Relaxed structures: MgMoO4

In MgMoO4, one Mg atom in 4 was replaced by Ag or In. All runs used one cell of 24 atoms, in which the atoms and the lattice relaxed.

MgMoO4 (P2/c), relaxed in SCAN+rVV10 (VASP):
{"group": "P2/c", "cell": {"a": 4.661, "b": 5.666, "c": 4.871, "beta": 90.09}, "sites": [["Mg", "2e", 0, 0.1749, 0.25], ["Mo", "2f", 0.5, 0.3106, 0.75], ["O", "4g", 0.2427, 0.1202, 0.9031], ["O", "4g", 0.2823, 0.393, 0.4391]]}

Ag substituting for Mg in MgMoO4 (P2/c), 1 in 4, spin-polarized, relaxed in r2SCAN (VASP):
24
Lattice="-4.7038 0 -4.8911 4.7702 0 -4.9444 4.737 -5.7854 -0.0267" pbc="T T T"
Mg 0.054 -1.036 -8.654
Mo 2.427 -3.938 -8.619
O 3.633 -5.096 -7.942
O 3.461 -2.312 -7.676
O 1.419 -3.535 -7.079
O 1.245 -0.805 -7.012
Ag 4.778 -4.816 -6.174
Mo 2.419 -1.811 -6.151
O 3.62 -0.687 -5.45
O -1.162 -0.805 -5.283
O -1.336 -3.535 -5.215
O 3.393 -3.43 -5.182
O 6.096 -2.312 -4.671
O 1.367 -2.226 -4.651
O 1.189 -5.041 -4.452
O 5.924 -5.096 -4.406
Mo 2.393 -3.963 -3.702
Mg 0.029 -1.036 -3.64
O 3.598 -5.041 -2.951
O 3.42 -2.226 -2.753
O 1.394 -3.43 -2.222
O 1.167 -0.687 -1.953
Mg 4.745 -4.75 -1.256
Mo 2.368 -1.811 -1.252

Ag substituting for Mg in MgMoO4 (P2/c), 1 in 4, spin-polarized, relaxed in PBEsol (VASP):
24
Lattice="-4.6956 0 -4.8788 4.7672 0 -4.937 4.7314 -5.7633 -0.0291" pbc="T T T"
Mo 2.428 -3.906 -8.603
Mg 0.055 -1.029 -8.633
O 3.627 -5.083 -7.93
O 3.458 -2.306 -7.672
O 1.42 -3.507 -7.059
O 1.241 -0.793 -6.984
Ag 4.776 -4.802 -6.164
Mo 2.42 -1.817 -6.141
O 3.622 -0.686 -5.449
O -1.152 -0.793 -5.286
O -1.33 -3.507 -5.211
O 3.402 -3.419 -5.185
O 6.095 -2.306 -4.656
O 1.377 -2.233 -4.633
O 5.925 -5.083 -4.398
O 1.188 -5.022 -4.438
Mo 2.393 -3.938 -3.696
Mg 0.035 -1.029 -3.637
O 3.597 -5.022 -2.953
O 3.408 -2.233 -2.758
O 1.383 -3.419 -2.206
O 1.164 -0.686 -1.942
Mg 4.74 -4.726 -1.256
Mo 2.365 -1.817 -1.25

Ag substituting for Mg in MgMoO4 (P2/c), 1 in 4, spin-polarized, relaxed in SCAN+rVV10 (VASP):
24
Lattice="-4.681 0 -4.8719 4.7481 0 -4.926 4.7146 -5.7567 -0.027" pbc="T T T"
Mo 2.416 -3.92 -8.587
Mg 0.055 -1.028 -8.625
O 3.622 -5.074 -7.902
O 3.449 -2.303 -7.65
O 1.408 -3.516 -7.051
O 1.236 -0.797 -6.989
Ag 4.756 -4.79 -6.151
Mo 2.406 -1.802 -6.128
O 3.603 -0.676 -5.428
O -1.152 -0.797 -5.258
O -1.324 -3.516 -5.196
O 3.38 -3.411 -5.165
O 6.064 -2.303 -4.652
O 1.356 -2.218 -4.629
O 5.891 -5.074 -4.399
O 1.181 -5.022 -4.437
Mo 2.382 -3.945 -3.688
Mg 0.029 -1.028 -3.623
O 3.584 -5.022 -2.939
O 3.409 -2.218 -2.747
O 1.385 -3.411 -2.21
O 1.162 -0.676 -1.947
Mg 4.723 -4.729 -1.252
Mo 2.359 -1.802 -1.248

In substituting for Mg in MgMoO4 (P2/c), 1 in 4, spin-polarized, relaxed in r2SCAN (VASP):
24
Lattice="-4.6969 0 -4.9189 4.7693 0 -4.9782 4.7331 -5.7213 -0.0296" pbc="T T T"
Mo 2.43 -3.885 -8.675
Mg 0.026 -1.026 -8.708
O 3.662 -5.091 -7.995
O 3.466 -2.277 -7.715
O 1.407 -3.473 -7.119
O 1.198 -0.719 -7.018
In 4.778 -4.719 -6.215
Mo 2.403 -1.795 -6.213
O 3.616 -0.692 -5.509
O -1.108 -0.719 -5.354
O -1.317 -3.473 -5.252
O 3.437 -3.425 -5.237
O 6.09 -2.277 -4.715
O 1.396 -2.237 -4.678
O 1.197 -4.992 -4.476
O 5.895 -5.091 -4.435
Mo 2.394 -3.916 -3.726
Mg 0.065 -1.026 -3.664
O 3.591 -4.992 -2.977
O 3.392 -2.237 -2.774
O 1.351 -3.425 -2.215
O 1.172 -0.692 -1.944
Mg 4.742 -4.684 -1.267
Mo 2.384 -1.795 -1.239

In substituting for Mg in MgMoO4 (P2/c), 1 in 4, spin-polarized, relaxed in PBEsol (VASP):
24
Lattice="-4.6934 0 -4.9179 4.7769 0 -4.9879 4.7352 -5.6982 -0.035" pbc="T T T"
Mo 2.441 -3.856 -8.685
Mg 0.047 -1.029 -8.721
O 3.657 -5.055 -8.017
O 3.467 -2.277 -7.74
O 1.426 -3.458 -7.127
O 1.199 -0.721 -7.017
In 4.787 -4.701 -6.226
Mo 2.412 -1.798 -6.215
O 3.63 -0.685 -5.528
O -1.095 -0.721 -5.366
O -1.322 -3.458 -5.255
O 3.44 -3.408 -5.256
O 6.108 -2.277 -4.713
O 1.408 -2.231 -4.678
O 1.187 -4.971 -4.467
O 5.918 -5.055 -4.435
Mo 2.399 -3.892 -3.732
Mg 0.058 -1.029 -3.661
O 3.611 -4.971 -2.997
O 3.39 -2.231 -2.786
O 1.358 -3.408 -2.208
O 1.168 -0.685 -1.937
Mg 4.746 -4.668 -1.273
Mo 2.386 -1.798 -1.249

In substituting for Mg in MgMoO4 (P2/c), 1 in 4, spin-polarized, relaxed in SCAN+rVV10 (VASP):
24
Lattice="-4.6798 0 -4.9024 4.7443 0 -4.9541 4.712 -5.698 -0.0259" pbc="T T T"
Mg 0.021 -1.022 -8.673
Mo 2.412 -3.873 -8.637
O 3.64 -5.079 -7.956
O 3.452 -2.269 -7.68
O 1.391 -3.455 -7.087
O 1.189 -0.713 -6.993
In 4.752 -4.704 -6.186
Mo 2.39 -1.784 -6.184
O 3.597 -0.679 -5.481
O -1.109 -0.713 -5.327
O -1.31 -3.455 -5.233
O 3.421 -3.407 -5.214
O 6.053 -2.269 -4.692
O 1.382 -2.23 -4.655
O 1.185 -4.978 -4.458
O 5.865 -5.079 -4.416
Mo 2.38 -3.904 -3.709
Mg 0.06 -1.022 -3.647
O 3.575 -4.978 -2.96
O 3.378 -2.23 -2.764
O 1.34 -3.407 -2.204
O 1.164 -0.679 -1.938
Mg 4.72 -4.665 -1.258
Mo 2.37 -1.784 -1.234
